Relaxed structures: Pnma Pt2Ge3(100) on P-4m2 InGaSb2(100) [zincblende (110)]

4 cells of Pt2Ge3(100) on 3 of InGaSb2(100), with [001] along [001]; the film is strained by +3.0% and −2.9% in the plane and +0.3% along its normal. The learned potential PET-MAD placed the film on the substrate, for up to three pairs of terminations. DFT then relaxed up to 6 Å on each side of the interface, with the rest of the substrate held and the rest of the film rigid, and the same atoms of each slab alone.

The interface (15 Ga, 48 Ge, 15 In, 32 Pt and 30 Sb atoms), relaxed in r2SCAN+rVV10:
140
Lattice="0 6.3882 0 -13.3339 0 0 0 0 50.4" pbc="T T F"
Sb -11.119 4.46 6.74
Sb -6.674 4.46 6.74
Sb -2.229 4.46 6.74
In -8.896 5.939 7.491
In -4.452 5.939 7.491
In -0.007 5.939 7.491
Ga -11.106 3.246 9.123
Ga -6.662 3.246 9.123
Ga -2.217 3.246 9.123
Sb -13.331 1.752 9.182
Sb -8.886 1.752 9.182
Sb -4.441 1.752 9.182
In -8.889 0 11.4
In -4.445 0 11.4
In 0 0 11.4
Sb -11.112 4.681 11.4
Sb -6.667 4.681 11.4
Sb -2.222 4.681 11.4
Sb -8.889 1.708 13.622
Sb -4.445 1.708 13.622
Sb 0 1.708 13.622
Ga -11.112 3.194 13.622
Ga -6.667 3.194 13.622
Ga -2.222 3.194 13.622
In -8.889 0 15.845
In -4.445 0 15.845
In 0 0 15.845
Sb -11.112 4.681 15.845
Sb -6.667 4.681 15.845
Sb -2.222 4.681 15.845
Sb -8.889 1.708 18.067
Sb -4.445 1.708 18.067
Sb 0 1.708 18.067
Ga -11.112 3.194 18.067
Ga -6.667 3.194 18.067
Ga -2.222 3.194 18.067
In -8.889 0 20.289
In -4.445 0 20.289
In 0 0 20.289
Sb -11.112 4.681 20.289
Sb -6.667 4.681 20.289
Sb -2.222 4.681 20.289
Sb -4.471 1.831 22.397
Ga -6.772 3.111 22.392
Ga -2.149 3.093 22.388
Sb -13.23 1.699 22.597
Sb -9.029 1.705 22.586
Ga -11.139 3.387 22.731
Sb -2.242 4.946 24.224
Sb -6.777 4.847 24.347
In -4.553 0.126 24.538
In -9.085 0.026 24.878
In -13.28 0.07 24.926
Sb -11.197 4.558 25.371
Ga -2.591 4.125 26.621
Ga -6.218 3.985 26.715
Sb -7.729 1.288 27.104
Sb -4.053 1.263 27.081
Sb -1.149 1.323 27.218
Ga -10.461 1.453 27.477
Pt -11.143 3.738 28.038
Pt -4.361 3.656 28.253
Pt -7.945 3.663 28.431
Pt -1.02 3.689 28.453
Ge -11.163 5.985 29.02
Ge -4.425 5.944 29.161
Ge -7.845 5.984 29.275
Ge -1.058 5.986 29.344
Ge -12.601 2.863 29.902
Ge -6.104 2.884 29.876
Ge -9.668 2.896 29.952
Ge -2.764 2.862 29.981
Pt -12.611 0.52 30.846
Pt -9.624 0.522 30.83
Pt -6.042 0.522 30.788
Pt -2.859 0.505 30.857
Ge -12.726 4.531 31.792
Ge -6.123 4.542 31.775
Ge -2.787 4.536 31.816
Ge -9.51 4.559 31.804
Ge -7.801 1.458 32.368
Ge -1.089 1.458 32.394
Ge -4.468 1.487 32.512
Ge -11.114 1.51 32.576
Pt -7.799 3.759 33.489
Pt -4.47 3.77 33.535
Pt -1.092 3.759 33.506
Pt -11.119 3.789 33.589
Pt -12.787 6.288 33.745
Pt -9.454 6.288 33.745
Pt -6.12 6.288 33.745
Pt -2.787 6.288 33.745
Ge -12.786 2.196 34.784
Ge -9.453 2.196 34.784
Ge -6.119 2.196 34.784
Ge -2.786 2.196 34.784
Ge -11.12 5.542 35.492
Ge -7.787 5.542 35.492
Ge -4.453 5.542 35.492
Ge -1.12 5.542 35.492
Pt -11.12 3.151 36.434
Pt -7.786 3.151 36.434
Pt -4.453 3.151 36.434
Pt -1.119 3.151 36.434
Ge -11.121 0.82 37.39
Ge -7.787 0.82 37.39
Ge -4.454 0.82 37.39
Ge -1.12 0.82 37.39
Ge -12.787 4.014 38.083
Ge -9.454 4.014 38.083
Ge -6.12 4.014 38.083
Ge -2.787 4.014 38.083
Pt -12.787 6.344 39.017
Pt -9.454 6.344 39.017
Pt -6.12 6.344 39.017
Pt -2.787 6.344 39.017
Ge -12.781 2.357 39.989
Ge -9.448 2.357 39.989
Ge -6.114 2.357 39.989
Ge -2.781 2.357 39.989
Ge -11.117 5.407 40.731
Ge -7.783 5.407 40.731
Ge -4.449 5.407 40.731
Ge -1.116 5.407 40.731
Pt -11.115 3.132 41.768
Pt -7.781 3.132 41.768
Pt -4.448 3.132 41.768
Pt -1.114 3.132 41.768
Pt -12.783 0.612 41.883
Pt -9.449 0.612 41.883
Pt -6.116 0.612 41.883
Pt -2.782 0.612 41.883
Ge -12.783 4.631 43.049
Ge -9.449 4.631 43.049
Ge -6.115 4.631 43.049
Ge -2.782 4.631 43.049
Ge -11.116 1.382 43.652
Ge -7.782 1.382 43.652
Ge -4.449 1.382 43.652
Ge -1.115 1.382 43.652

The strained slab of Pnma Pt2Ge3(100) alone (48 Ge and 32 Pt atoms), relaxed in r2SCAN+rVV10:
80
Lattice="0 6.3882 0 -13.3339 0 0 0 0 28.8" pbc="T T F"
Pt -7.789 3.948 6.796
Pt -1.122 3.948 6.796
Pt -11.119 4.005 6.89
Pt -4.451 4.005 6.89
Ge -7.787 6.257 7.347
Ge -1.12 6.258 7.345
Ge -11.12 6.269 7.621
Ge -4.453 6.269 7.621
Ge -12.808 2.975 8.218
Ge -9.433 2.974 8.221
Ge -6.141 2.975 8.218
Ge -2.765 2.974 8.221
Pt -12.928 0.672 9.186
Pt -9.312 0.672 9.187
Pt -6.261 0.673 9.186
Pt -2.645 0.672 9.187
Ge -12.802 4.668 10.1
Ge -9.439 4.668 10.102
Ge -6.135 4.668 10.1
Ge -2.772 4.668 10.102
Ge -11.121 1.601 10.76
Ge -4.454 1.601 10.76
Ge -7.787 1.663 10.911
Ge -1.12 1.663 10.911
Pt -11.121 3.927 11.862
Pt -4.454 3.926 11.863
Pt -7.786 3.953 11.892
Pt -1.119 3.953 11.892
Pt -12.788 0.061 12.094
Pt -9.454 0.061 12.094
Pt -6.121 0.061 12.094
Pt -2.787 0.061 12.094
Ge -12.787 2.357 13.133
Ge -9.453 2.357 13.133
Ge -6.12 2.357 13.133
Ge -2.786 2.357 13.133
Ge -11.121 5.703 13.841
Ge -7.787 5.703 13.841
Ge -4.454 5.703 13.841
Ge -1.12 5.703 13.841
Pt -11.12 3.312 14.783
Pt -7.787 3.312 14.783
Pt -4.453 3.312 14.783
Pt -1.12 3.312 14.783
Ge -11.121 0.981 15.74
Ge -7.788 0.981 15.74
Ge -4.454 0.981 15.74
Ge -1.121 0.981 15.74
Ge -12.787 4.174 16.433
Ge -9.454 4.174 16.433
Ge -6.12 4.174 16.433
Ge -2.787 4.174 16.433
Pt -12.788 0.116 17.367
Pt -9.454 0.116 17.367
Pt -6.121 0.116 17.367
Pt -2.787 0.116 17.367
Ge -12.782 2.517 18.338
Ge -9.448 2.517 18.338
Ge -6.115 2.517 18.338
Ge -2.781 2.517 18.338
Ge -11.117 5.567 19.08
Ge -7.784 5.567 19.08
Ge -4.45 5.567 19.08
Ge -1.117 5.567 19.08
Pt -11.115 3.293 20.117
Pt -7.782 3.293 20.117
Pt -4.448 3.293 20.117
Pt -1.115 3.293 20.117
Pt -12.783 0.773 20.233
Pt -9.45 0.773 20.233
Pt -6.116 0.773 20.233
Pt -2.783 0.773 20.233
Ge -12.783 4.792 21.398
Ge -9.45 4.792 21.398
Ge -6.116 4.792 21.398
Ge -2.783 4.792 21.398
Ge -11.116 1.543 22.001
Ge -7.782 1.543 22.001
Ge -4.449 1.543 22.001
Ge -1.115 1.543 22.001

The interface (15 Ga, 48 Ge, 15 In, 32 Pt and 30 Sb atoms), relaxed in r2SCAN+rVV10:
140
Lattice="0 6.3882 0 -13.3339 0 0 0 0 50.4" pbc="T T F"
Sb -8.892 1.559 6.561
Sb -4.447 1.559 6.561
Sb -0.003 1.559 6.561
Ga -11.115 2.757 7.421
Ga -6.67 2.757 7.421
Ga -2.225 2.757 7.421
In -13.331 0.079 8.994
In -8.887 0.079 8.994
In -4.442 0.079 8.994
Sb -11.112 4.736 9.154
Sb -6.668 4.736 9.154
Sb -2.223 4.736 9.154
Sb -8.889 1.708 11.322
Sb -4.445 1.708 11.322
Sb 0 1.708 11.322
Ga -11.112 3.194 11.322
Ga -6.667 3.194 11.322
Ga -2.222 3.194 11.322
In -8.889 0 13.544
In -4.445 0 13.544
In 0 0 13.544
Sb -11.112 4.681 13.544
Sb -6.667 4.681 13.544
Sb -2.222 4.681 13.544
Sb -8.889 1.708 15.766
Sb -4.445 1.708 15.766
Sb 0 1.708 15.766
Ga -11.112 3.194 15.766
Ga -6.667 3.194 15.766
Ga -2.222 3.194 15.766
In -8.889 0 17.989
In -4.445 0 17.989
In 0 0 17.989
Sb -11.112 4.681 17.989
Sb -6.667 4.681 17.989
Sb -2.222 4.681 17.989
Sb -8.889 1.708 20.211
Sb -4.445 1.708 20.211
Sb 0 1.708 20.211
Ga -11.112 3.194 20.211
Ga -6.667 3.194 20.211
Ga -2.222 3.194 20.211
Sb -11.088 4.677 22.399
Sb -6.672 4.666 22.424
Sb -2.243 4.663 22.424
In -0.013 6.343 22.412
In -8.888 0.01 22.454
In -4.434 0 22.451
Ga -6.677 3.04 24.53
Sb -0.03 1.741 24.569
Ga -11.13 3.176 24.587
Sb -4.395 1.67 24.717
Ga -2.203 3.284 24.713
Sb -8.923 1.591 24.773
Sb -6.57 4.279 26.838
Sb -11.333 4.596 26.833
Sb -2.079 4.894 26.944
In -8.875 6.025 26.901
In -4.561 0.031 27.033
In -13.151 0.522 27.075
Pt -1.773 2.739 28.471
Pt -8.298 2.83 28.54
Pt -11.793 2.637 28.571
Pt -5.274 2.645 28.623
Ge -1.783 0.527 29.432
Ge -8.481 0.574 29.375
Ge -11.81 0.534 29.733
Ge -5.109 0.48 29.678
Ge -10.081 3.546 30.039
Ge -3.482 3.512 30.015
Ge -0.128 3.541 30.072
Ge -6.784 3.628 30.222
Pt -3.326 5.827 31.03
Pt -9.994 5.87 31.031
Pt -0.252 5.853 31.044
Pt -6.942 5.954 31.052
Ge -10.108 1.909 31.989
Ge -6.825 1.921 32.041
Ge -3.427 1.878 31.977
Ge -0.158 1.897 32.012
Ge -11.783 4.952 32.627
Ge -5.119 4.976 32.627
Ge -8.475 4.927 32.776
Ge -1.797 4.895 32.77
Pt -11.775 2.65 33.724
Pt -5.101 2.658 33.714
Pt -8.493 2.633 33.775
Pt -1.82 2.62 33.773
Pt -10.13 0.123 33.96
Pt -6.797 0.123 33.96
Pt -3.463 0.123 33.96
Pt -0.13 0.123 33.96
Ge -10.129 4.215 34.999
Ge -6.796 4.215 34.999
Ge -3.462 4.215 34.999
Ge -0.129 4.215 34.999
Ge -11.797 0.869 35.707
Ge -8.464 0.869 35.707
Ge -5.13 0.869 35.707
Ge -1.797 0.869 35.707
Pt -11.797 3.26 36.649
Pt -8.463 3.26 36.649
Pt -5.13 3.26 36.649
Pt -1.796 3.26 36.649
Ge -11.797 5.591 37.605
Ge -8.464 5.591 37.605
Ge -5.13 5.591 37.605
Ge -1.797 5.591 37.605
Ge -10.13 2.398 38.299
Ge -6.797 2.398 38.299
Ge -3.463 2.398 38.299
Ge -0.13 2.398 38.299
Pt -10.131 0.068 39.232
Pt -6.797 0.068 39.232
Pt -3.464 0.068 39.232
Pt -0.13 0.068 39.232
Ge -10.125 4.055 40.204
Ge -6.791 4.055 40.204
Ge -3.458 4.055 40.204
Ge -0.124 4.055 40.204
Ge -11.793 1.005 40.946
Ge -8.46 1.005 40.946
Ge -5.126 1.005 40.946
Ge -1.793 1.005 40.946
Pt -11.792 3.279 41.983
Pt -8.458 3.279 41.983
Pt -5.125 3.279 41.983
Pt -1.791 3.279 41.983
Pt -10.126 5.799 42.099
Pt -6.793 5.799 42.099
Pt -3.459 5.799 42.099
Pt -0.126 5.799 42.099
Ge -10.126 1.78 43.264
Ge -6.792 1.78 43.264
Ge -3.459 1.78 43.264
Ge -0.125 1.78 43.264
Ge -11.792 5.029 43.867
Ge -8.459 5.029 43.867
Ge -5.125 5.029 43.867
Ge -1.792 5.029 43.867

The interface (15 Ga, 48 Ge, 15 In, 32 Pt and 30 Sb atoms), relaxed in r2SCAN+rVV10:
140
Lattice="0 6.3882 0 -13.3339 0 0 0 0 50.4" pbc="T T F"
Sb -11.119 4.46 6.54
Sb -6.674 4.46 6.54
Sb -2.229 4.46 6.54
In -8.896 5.939 7.29
In -4.452 5.939 7.29
In -0.007 5.939 7.29
Ga -11.106 3.246 8.922
Ga -6.662 3.246 8.922
Ga -2.217 3.246 8.922
Sb -13.331 1.752 8.982
Sb -8.886 1.752 8.982
Sb -4.441 1.752 8.982
In -8.889 0 11.2
In -4.445 0 11.2
In 0 0 11.2
Sb -11.112 4.681 11.2
Sb -6.667 4.681 11.2
Sb -2.222 4.681 11.2
Sb -8.889 1.708 13.422
Sb -4.445 1.708 13.422
Sb 0 1.708 13.422
Ga -11.112 3.194 13.422
Ga -6.667 3.194 13.422
Ga -2.222 3.194 13.422
In -8.889 0 15.644
In -4.445 0 15.644
In 0 0 15.644
Sb -11.112 4.681 15.644
Sb -6.667 4.681 15.644
Sb -2.222 4.681 15.644
Sb -8.889 1.708 17.867
Sb -4.445 1.708 17.867
Sb 0 1.708 17.867
Ga -11.112 3.194 17.867
Ga -6.667 3.194 17.867
Ga -2.222 3.194 17.867
In -8.889 0 20.089
In -4.445 0 20.089
In 0 0 20.089
Sb -11.112 4.681 20.089
Sb -6.667 4.681 20.089
Sb -2.222 4.681 20.089
Sb -4.439 1.727 22.311
Ga -11.11 3.187 22.297
Ga -6.691 3.157 22.255
Ga -2.189 3.164 22.263
Sb -13.316 1.678 22.361
Sb -8.903 1.68 22.358
Sb -6.678 4.709 24.396
Sb -2.202 4.704 24.418
Sb -11.108 4.705 24.499
In -4.439 6.332 24.474
In -8.892 0.011 24.649
In -13.325 0.013 24.658
Ga -6.585 3.246 26.554
Ga -2.298 3.249 26.587
Sb -4.441 1.658 26.686
Sb -8.803 1.763 26.874
Sb -0.068 1.774 26.873
Ga -11.091 3.48 26.867
Ge -12.675 4.506 28.732
Ge -6.207 4.322 28.773
Ge -2.672 4.289 28.826
Ge -9.523 4.483 28.759
Ge -11.104 1.181 29.299
Ge -4.442 1.183 29.333
Ge -7.919 1.158 29.387
Ge -0.941 1.152 29.384
Pt -4.475 3.536 30.368
Pt -0.968 3.508 30.448
Pt -11.127 3.539 30.508
Pt -7.837 3.514 30.454
Pt -6.135 6.13 30.491
Pt -2.739 6.142 30.486
Pt -12.693 6.071 30.708
Pt -9.507 6.074 30.702
Ge -2.748 2.013 31.625
Ge -12.733 1.927 31.734
Ge -9.469 1.958 31.696
Ge -6.12 1.973 31.668
Ge -4.428 5.345 32.309
Ge -7.761 5.322 32.384
Ge -1.119 5.324 32.379
Ge -11.095 5.282 32.485
Pt -7.77 2.925 33.33
Pt -4.428 2.94 33.289
Pt -1.107 2.928 33.329
Pt -11.096 2.917 33.373
Ge -11.1 0.6 34.281
Ge -7.767 0.6 34.281
Ge -4.433 0.6 34.281
Ge -1.1 0.6 34.281
Ge -12.767 3.793 34.972
Ge -9.434 3.793 34.972
Ge -6.101 3.793 34.972
Ge -2.767 3.793 34.972
Pt -12.767 6.125 35.929
Pt -9.433 6.125 35.929
Pt -6.1 6.125 35.929
Pt -2.766 6.125 35.929
Ge -12.767 2.128 36.871
Ge -9.434 2.128 36.871
Ge -6.1 2.128 36.871
Ge -2.767 2.128 36.871
Ge -11.1 5.17 37.579
Ge -7.767 5.17 37.579
Ge -4.433 5.17 37.579
Ge -1.1 5.17 37.579
Pt -11.1 2.875 38.619
Pt -7.767 2.875 38.619
Pt -4.433 2.875 38.619
Pt -1.1 2.875 38.619
Pt -12.768 0.353 38.848
Pt -9.434 0.353 38.848
Pt -6.101 0.353 38.848
Pt -2.767 0.353 38.848
Ge -12.764 4.43 39.87
Ge -9.43 4.43 39.87
Ge -6.097 4.43 39.87
Ge -2.763 4.43 39.87
Ge -11.1 1.102 40.592
Ge -7.766 1.102 40.592
Ge -4.433 1.102 40.592
Ge -1.099 1.102 40.592
Pt -11.098 3.499 41.547
Pt -7.765 3.499 41.547
Pt -4.431 3.499 41.547
Pt -1.098 3.499 41.547
Ge -11.098 5.824 42.477
Ge -7.765 5.824 42.477
Ge -4.431 5.824 42.477
Ge -1.098 5.824 42.477
Ge -12.766 2.72 43.257
Ge -9.432 2.72 43.257
Ge -6.099 2.72 43.257
Ge -2.765 2.72 43.257
Pt -12.765 0.414 43.863
Pt -9.431 0.414 43.863
Pt -6.098 0.414 43.863
Pt -2.764 0.414 43.863

The strained slab of Pnma Pt2Ge3(100) alone (48 Ge and 32 Pt atoms), relaxed in r2SCAN+rVV10:
80
Lattice="0 6.3882 0 -13.3339 0 0 0 0 28.8" pbc="T T F"
Ge -12.767 4.307 6.792
Ge -9.434 4.307 6.792
Ge -6.1 4.307 6.792
Ge -2.767 4.307 6.792
Ge -11.1 1.191 7.53
Ge -7.767 1.191 7.53
Ge -4.433 1.191 7.53
Ge -1.1 1.191 7.53
Pt -11.1 3.62 8.573
Pt -7.767 3.62 8.573
Pt -4.433 3.62 8.573
Pt -1.1 3.62 8.573
Pt -12.767 6.081 8.729
Pt -9.433 6.081 8.729
Pt -6.1 6.081 8.729
Pt -2.766 6.081 8.729
Ge -12.767 2.012 9.771
Ge -9.434 2.012 9.771
Ge -6.1 2.012 9.771
Ge -2.767 2.012 9.771
Ge -11.1 5.299 10.517
Ge -7.767 5.299 10.517
Ge -4.433 5.299 10.517
Ge -1.1 5.299 10.517
Pt -11.101 2.926 11.465
Pt -7.767 2.926 11.465
Pt -4.434 2.926 11.465
Pt -1.1 2.926 11.465
Ge -11.1 0.615 12.393
Ge -7.767 0.615 12.393
Ge -4.433 0.615 12.393
Ge -1.1 0.615 12.393
Ge -12.768 3.808 13.084
Ge -9.434 3.808 13.084
Ge -6.101 3.808 13.084
Ge -2.767 3.808 13.084
Pt -12.767 6.14 14.04
Pt -9.434 6.14 14.04
Pt -6.1 6.14 14.04
Pt -2.767 6.14 14.04
Ge -12.767 2.143 14.983
Ge -9.434 2.143 14.983
Ge -6.1 2.143 14.983
Ge -2.767 2.143 14.983
Ge -11.1 5.184 15.691
Ge -7.767 5.184 15.691
Ge -4.433 5.184 15.691
Ge -1.1 5.184 15.691
Pt -11.1 2.89 16.731
Pt -7.767 2.89 16.731
Pt -4.433 2.89 16.731
Pt -1.1 2.89 16.731
Pt -12.768 0.368 16.959
Pt -9.434 0.368 16.959
Pt -6.101 0.368 16.959
Pt -2.767 0.368 16.959
Ge -12.764 4.445 17.982
Ge -9.43 4.445 17.982
Ge -6.097 4.445 17.982
Ge -2.763 4.445 17.982
Ge -11.1 1.117 18.704
Ge -7.766 1.117 18.704
Ge -4.433 1.117 18.704
Ge -1.099 1.117 18.704
Pt -11.098 3.514 19.659
Pt -7.765 3.514 19.659
Pt -4.432 3.514 19.659
Pt -1.098 3.514 19.659
Ge -11.098 5.838 20.589
Ge -7.765 5.838 20.589
Ge -4.431 5.838 20.589
Ge -1.098 5.838 20.589
Ge -12.766 2.735 21.369
Ge -9.432 2.735 21.369
Ge -6.099 2.735 21.369
Ge -2.765 2.735 21.369
Pt -12.765 0.429 21.975
Pt -9.432 0.429 21.975
Pt -6.098 0.429 21.975
Pt -2.765 0.429 21.975
